Relaxed structures from a DFT study of these cases, among others:
- the reaction Zn* + 2 F* → Zn vacancy + ZnF2(g) at a top Zn atom (originally bonded to 5 F) on ZnF2(110)
- the reaction ZnCl* + F* + HCl(g) → ZnCl2* + HF(g) at a top Zn atom (originally bonded to 5 F) on ZnF2(110)
- the reaction ZnCl2* → Zn vacancy + ZnCl2(g) at a top Zn atom (originally bonded to 5 F) on ZnF2(110)
- the etch reaction ZnF2(s) + 2 HCl(g) → ZnCl2(g) + 2 HF(g) of bulk ZnF2 (P42/mnm)
- the reaction ZnCl* + F* + SiCl4(g) → ZnCl2* + SiFCl3(g) at a top Zn atom (originally bonded to 5 F) on ZnF2(110)
- the reaction Zn* + 2 F* + 2 SiCl4(g) → Zn vacancy + ZnCl2(g) + 2 SiFCl3(g) at a top Zn atom (originally bonded to 5 F) on ZnF2(110)
- a top Zn atom (originally bonded to 5 F) carrying 1 Cl (the surface has 1 F fewer) on ZnF2(110)
- a top Zn atom (originally bonded to 5 F) carrying 2 Cl (the surface has 2 F fewer) on ZnF2(110)

They can include metastable forms and reference structures, such as a clean host or a free molecule. Learned potentials proposed many of the starting structures, and made any amorphous part.

A slab (Cl2F94Zn48), relaxed in r2SCAN+rVV10 with the first 40 atoms held:
144
Lattice="13.2354 0 0 6.6177 12.4841 0 0 0 30" pbc="T T F"
F 0.038 0 6
F 6.654 0 6
F 6.655 3.121 6
F 13.273 3.121 6
F 6.655 6.242 6
F 13.272 6.242 6
F 6.656 9.364 6
F 13.272 9.363 6
F 4.474 1.561 6.997
F 11.092 1.561 6.997
F 4.474 4.682 6.997
F 11.091 4.682 6.997
F 4.474 7.803 6.997
F 11.091 7.803 6.997
F 11.091 10.924 6.997
F 17.709 10.924 6.997
Zn 6.56 1.561 7.133
Zn 13.178 1.561 7.133
Zn 6.56 4.682 7.133
Zn 13.178 4.682 7.133
Zn 6.56 7.803 7.133
Zn 13.178 7.803 7.133
Zn 6.56 10.924 7.133
Zn 13.178 10.924 7.133
F 2.024 1.561 7.246
F 8.642 1.561 7.245
F 8.642 4.682 7.246
F 15.259 4.682 7.246
F 8.642 7.803 7.246
F 15.259 7.803 7.245
F 8.642 10.924 7.246
F 15.259 10.924 7.246
Zn 3.267 0 7.312
Zn 9.885 0 7.311
Zn 3.267 3.121 7.311
Zn 9.884 3.121 7.311
Zn 9.884 6.242 7.312
Zn 16.502 6.242 7.311
Zn 9.884 9.363 7.312
Zn 16.502 9.363 7.311
F 6.432 -0.001 8.553
F 13.057 0.001 8.555
F 6.453 3.128 8.56
F 13.077 3.122 8.554
F 6.452 6.245 8.563
F 13.089 6.238 8.553
F 6.458 9.36 8.564
F 13.086 9.365 8.551
F 3.429 0.001 9.26
F 3.419 3.128 9.264
F 10.044 3.148 9.262
F 3.422 6.241 9.266
F 10.031 6.248 9.288
F 10.035 9.342 9.274
F 16.652 9.358 9.265
F 16.675 12.475 9.257
F 1.325 1.55 10.395
F 7.927 1.549 10.382
F 7.943 4.697 10.434
F 14.567 4.685 10.431
F 7.955 7.793 10.438
F 14.569 7.79 10.437
F 7.928 10.935 10.405
F 14.566 10.943 10.386
Zn 6.607 0.002 10.55
Zn 13.226 0 10.55
Zn 9.92 1.557 10.518
Zn 13.247 3.113 10.541
Zn 13.251 6.238 10.55
Zn 13.259 9.373 10.535
Zn 9.921 10.922 10.539
Zn 3.311 1.567 10.55
Zn 6.638 3.126 10.559
Zn 3.325 4.683 10.558
Zn 9.936 4.702 10.608
Zn 6.635 6.247 10.566
Zn 9.95 7.793 10.634
F 11.947 7.802 10.648
Zn 16.56 7.799 10.556
Zn 6.645 9.356 10.565
Zn 16.551 10.919 10.558
F 5.299 1.576 10.699
F 11.913 1.566 10.692
F 5.31 4.689 10.707
F 11.935 4.685 10.691
F 5.309 7.803 10.707
F 11.915 10.914 10.7
F 18.539 10.905 10.705
F 3.198 0.013 11.832
F 9.717 3.078 11.801
F 9.709 9.409 11.85
F 16.422 9.355 11.849
F 16.423 12.482 11.834
F 3.191 3.127 11.852
F 9.827 6.237 11.936
F 16.44 6.24 11.856
F 6.799 0.023 12.55
F 13.506 3.068 12.529
F 13.551 9.436 12.517
F 6.787 12.476 12.55
F 6.825 3.141 12.564
F 13.478 6.218 12.598
F 6.811 6.27 12.59
F 6.827 9.318 12.58
F 11.338 7.951 13.294
F 11.281 4.475 13.463
Zn 9.893 3.078 13.75
Zn 3.342 0.039 13.783
F 11.207 1.553 13.826
Zn 3.329 3.138 13.804
Zn 3.366 6.228 13.803
F 4.546 7.815 13.846
Zn 10.053 9.42 13.79
Zn 16.54 9.36 13.8
F 17.828 10.902 13.789
F 11.236 10.989 13.8
Zn 16.613 12.467 13.784
F 4.597 1.59 13.854
Zn 13.285 4.604 13.905
F 4.585 4.662 13.854
Zn 10.38 6.204 13.903
Zn 13.281 7.872 13.868
Zn 13.283 1.527 13.973
Zn 6.67 1.582 13.987
Zn 6.76 4.7 13.99
Zn 6.622 7.797 14.009
Zn 6.683 10.91 13.973
Zn 13.312 10.975 13.966
F 8.751 1.506 14.13
F 8.762 10.978 14.103
F 2.141 1.583 14.152
F 8.875 4.691 14.181
F 15.343 4.716 14.177
F 15.328 7.767 14.162
F 15.39 10.924 14.187
Cl 9.014 7.779 14.967
F 6.558 0.026 15.124
F 6.636 3.146 15.119
F 13.2 3.094 15.099
F 6.421 6.228 15.12
F 6.452 9.37 15.117
F 13.122 9.39 15.057
F 19.771 12.462 15.113
Cl 12.452 6.247 15.433

A slab (Cl2F94Zn48), relaxed in r2SCAN+rVV10 with the first 40 atoms held:
144
Lattice="13.2354 0 0 6.6177 12.4841 0 0 0 30" pbc="T T F"
F 0.038 0 6
F 6.654 0 6
F 6.655 3.121 6
F 13.273 3.121 6
F 6.655 6.242 6
F 13.272 6.242 6
F 6.656 9.364 6
F 13.272 9.363 6
F 4.474 1.561 6.997
F 11.092 1.561 6.997
F 4.474 4.682 6.997
F 11.091 4.682 6.997
F 4.474 7.803 6.997
F 11.091 7.803 6.997
F 11.091 10.924 6.997
F 17.709 10.924 6.997
Zn 6.56 1.561 7.133
Zn 13.178 1.561 7.133
Zn 6.56 4.682 7.133
Zn 13.178 4.682 7.133
Zn 6.56 7.803 7.133
Zn 13.178 7.803 7.133
Zn 6.56 10.924 7.133
Zn 13.178 10.924 7.133
F 2.024 1.561 7.246
F 8.642 1.561 7.245
F 8.642 4.682 7.246
F 15.259 4.682 7.246
F 8.642 7.803 7.246
F 15.259 7.803 7.245
F 8.642 10.924 7.246
F 15.259 10.924 7.246
Zn 3.267 0 7.312
Zn 9.885 0 7.311
Zn 3.267 3.121 7.311
Zn 9.884 3.121 7.311
Zn 9.884 6.242 7.312
Zn 16.502 6.242 7.311
Zn 9.884 9.363 7.312
Zn 16.502 9.363 7.311
F 13.074 3.117 8.546
F 13.088 6.243 8.537
F 13.074 9.368 8.546
F 6.431 0.003 8.555
F 6.456 3.13 8.565
F 6.456 6.243 8.57
F 6.456 9.355 8.565
F 19.667 12.482 8.555
F 3.439 0.002 9.256
F 3.433 3.126 9.262
F 10.032 3.153 9.273
F 3.434 6.242 9.263
F 10.022 6.242 9.298
F 10.032 9.332 9.273
F 16.668 9.359 9.262
F 16.675 12.483 9.256
F 1.327 1.544 10.37
F 7.922 1.551 10.393
F 14.575 4.679 10.398
F 14.575 7.806 10.398
F 7.922 10.934 10.394
F 14.563 10.941 10.37
Zn 3.313 1.567 10.548
Zn 9.915 1.563 10.525
Zn 13.254 3.109 10.528
F 7.951 4.696 10.454
Zn 13.266 6.242 10.515
F 7.951 7.789 10.454
Zn 13.254 9.376 10.528
Zn 9.915 10.922 10.524
Zn 16.549 10.917 10.548
Zn 6.605 0 10.551
Zn 13.222 0 10.552
Zn 6.643 3.13 10.567
Zn 3.329 4.682 10.551
Zn 9.948 4.702 10.646
F 11.948 4.688 10.646
Zn 6.642 6.242 10.579
Zn 9.949 7.782 10.646
F 11.948 7.797 10.645
Zn 16.564 7.802 10.55
Zn 6.643 9.355 10.567
F 5.301 1.581 10.711
F 11.909 1.57 10.698
F 5.312 4.689 10.721
F 5.312 7.796 10.72
F 11.909 10.914 10.697
F 18.536 10.904 10.712
F 3.171 0.014 11.82
F 3.175 3.132 11.848
F 9.699 3.067 11.837
F 16.424 6.242 11.844
F 9.699 9.417 11.837
F 16.41 9.353 11.847
F 16.407 12.471 11.82
F 9.812 6.242 11.971
F 6.8 0.005 12.549
F 13.552 3.044 12.509
F 13.564 6.242 12.534
F 13.552 9.441 12.509
F 6.8 12.48 12.55
F 6.823 3.167 12.586
F 6.813 6.243 12.618
F 6.823 9.318 12.586
F 11.337 4.501 13.272
F 11.337 7.983 13.271
Zn 3.313 0.054 13.771
F 11.226 1.476 13.788
F 4.572 1.576 13.785
Zn 10.039 3.028 13.773
Zn 3.308 3.137 13.798
Zn 13.269 4.641 13.826
F 4.526 4.681 13.825
Zn 16.541 6.242 13.791
F 4.526 7.803 13.826
Zn 13.269 7.843 13.826
Zn 16.543 9.347 13.798
Zn 10.039 9.456 13.772
F 17.807 10.907 13.786
F 11.225 11.008 13.787
Zn 16.549 12.43 13.771
Zn 10.516 6.242 13.934
Zn 13.287 1.547 13.978
Zn 6.663 1.558 13.973
Zn 6.622 4.681 14.017
Zn 6.623 7.802 14.016
Zn 6.663 10.926 13.974
Zn 13.287 10.936 13.978
F 8.739 1.472 14.093
F 8.739 11.011 14.094
F 2.126 1.611 14.209
F 15.298 4.721 14.195
F 15.298 7.762 14.195
F 15.361 10.873 14.208
F 12.421 6.242 14.82
F 13.064 3.163 15.047
Cl 9.025 4.614 14.972
Cl 9.025 7.869 14.972
F 13.063 9.321 15.046
F 6.552 0 15.118
F 13.169 0 15.118
F 6.4 3.102 15.109
F 6.354 6.242 15.129
F 6.403 9.381 15.11

A slab (Cl2F94Zn48), relaxed in r2SCAN+rVV10 with the first 40 atoms held:
144
Lattice="13.2354 0 0 6.6177 12.4841 0 0 0 30" pbc="T T F"
F 0.038 0 6
F 6.654 0 6
F 6.655 3.121 6
F 13.273 3.121 6
F 6.655 6.242 6
F 13.272 6.242 6
F 6.656 9.364 6
F 13.272 9.363 6
F 4.474 1.561 6.997
F 11.092 1.561 6.997
F 4.474 4.682 6.997
F 11.091 4.682 6.997
F 4.474 7.803 6.997
F 11.091 7.803 6.997
F 11.091 10.924 6.997
F 17.709 10.924 6.997
Zn 6.56 1.561 7.133
Zn 13.178 1.561 7.133
Zn 6.56 4.682 7.133
Zn 13.178 4.682 7.133
Zn 6.56 7.803 7.133
Zn 13.178 7.803 7.133
Zn 6.56 10.924 7.133
Zn 13.178 10.924 7.133
F 2.024 1.561 7.246
F 8.642 1.561 7.245
F 8.642 4.682 7.246
F 15.259 4.682 7.246
F 8.642 7.803 7.246
F 15.259 7.803 7.245
F 8.642 10.924 7.246
F 15.259 10.924 7.246
Zn 3.267 0 7.312
Zn 9.885 0 7.311
Zn 3.267 3.121 7.311
Zn 9.884 3.121 7.311
Zn 9.884 6.242 7.312
Zn 16.502 6.242 7.311
Zn 9.884 9.363 7.312
Zn 16.502 9.363 7.311
F 6.468 0.003 8.559
F 6.472 3.123 8.563
F 13.083 3.123 8.555
F 6.47 6.243 8.562
F 13.08 6.245 8.559
F 6.462 9.357 8.558
F 13.072 9.366 8.562
F 19.696 12.482 8.557
F 10.005 0.015 9.261
F 3.406 3.119 9.259
F 10.024 3.133 9.274
F 3.407 6.243 9.261
F 10.003 6.243 9.282
F 9.999 9.35 9.274
F 16.643 9.363 9.26
F 10.037 12.474 9.261
F 1.327 1.548 10.408
F 7.943 1.562 10.449
F 7.959 4.685 10.448
F 14.556 4.697 10.439
F 14.549 7.82 10.44
F 7.94 10.913 10.448
Zn 3.317 1.553 10.546
Zn 13.256 3.117 10.548
F 7.929 7.806 10.493
F 14.543 10.909 10.461
Zn 16.531 10.931 10.54
Zn 0.001 0.001 10.56
Zn 6.618 0.003 10.555
Zn 9.931 1.577 10.567
Zn 6.637 3.125 10.568
Zn 3.309 4.679 10.551
Zn 9.948 4.685 10.593
Zn 6.617 6.229 10.558
Zn 13.233 6.252 10.561
Zn 9.905 7.798 10.592
Zn 16.539 7.805 10.553
Zn 6.593 9.369 10.55
Zn 13.21 9.358 10.572
Zn 9.926 10.913 10.561
F 18.519 10.942 10.643
F 5.305 1.572 10.685
F 11.917 1.573 10.68
F 5.296 4.664 10.668
F 11.931 4.677 10.672
F 5.292 7.787 10.676
F 11.895 7.794 10.665
F 11.913 10.931 10.669
F 9.849 0.001 11.833
F 3.188 3.111 11.829
F 16.422 6.243 11.836
F 16.447 9.372 11.836
F 9.81 12.481 11.839
F 9.807 3.122 11.893
F 9.877 6.238 11.911
F 9.925 9.373 11.89
F 13.469 3.093 12.54
F 6.667 9.427 12.537
F 0.151 0.008 12.559
F 6.832 3.147 12.581
F 6.744 6.147 12.553
F 13.385 6.323 12.567
F 13.286 9.313 12.594
F 13.384 12.48 12.552
F 11.305 4.708 13.586
F 8.623 7.791 13.687
Zn 3.376 0.011 13.789
F 11.245 1.506 13.836
F 4.606 1.553 13.756
Zn 3.356 3.099 13.779
Zn 10.117 3.094 13.84
F 4.565 4.679 13.78
Zn 3.355 6.235 13.785
F 4.597 7.82 13.779
Zn 16.592 9.382 13.786
Zn 16.563 12.481 13.786
Zn 13.319 4.679 13.93
Zn 9.962 6.24 13.875
Zn 6.629 7.801 13.921
Zn 9.834 9.4 13.852
F 11.204 10.938 13.898
Zn 6.691 1.562 13.974
Zn 13.325 1.552 13.987
Zn 6.582 4.667 14.012
Zn 6.647 10.934 13.999
Zn 13.274 10.936 13.984
F 15.363 10.934 14.004
F 17.819 10.929 13.951
F 8.767 1.548 14.099
F 15.388 4.651 14.092
Zn 13.402 7.817 14.06
F 15.439 7.8 14.135
F 8.726 10.983 14.098
F 2.164 1.559 14.178
Cl 8.879 4.606 15.043
Cl 11.07 7.877 15.013
F 6.581 0.014 15.12
F 13.21 0.006 15.137
F 6.34 3.089 15.112
F 13.083 3.13 15.077
F 13.413 6.198 15.122
F 6.408 6.268 15.095
F 6.671 9.343 15.101
F 13.496 9.417 15.152
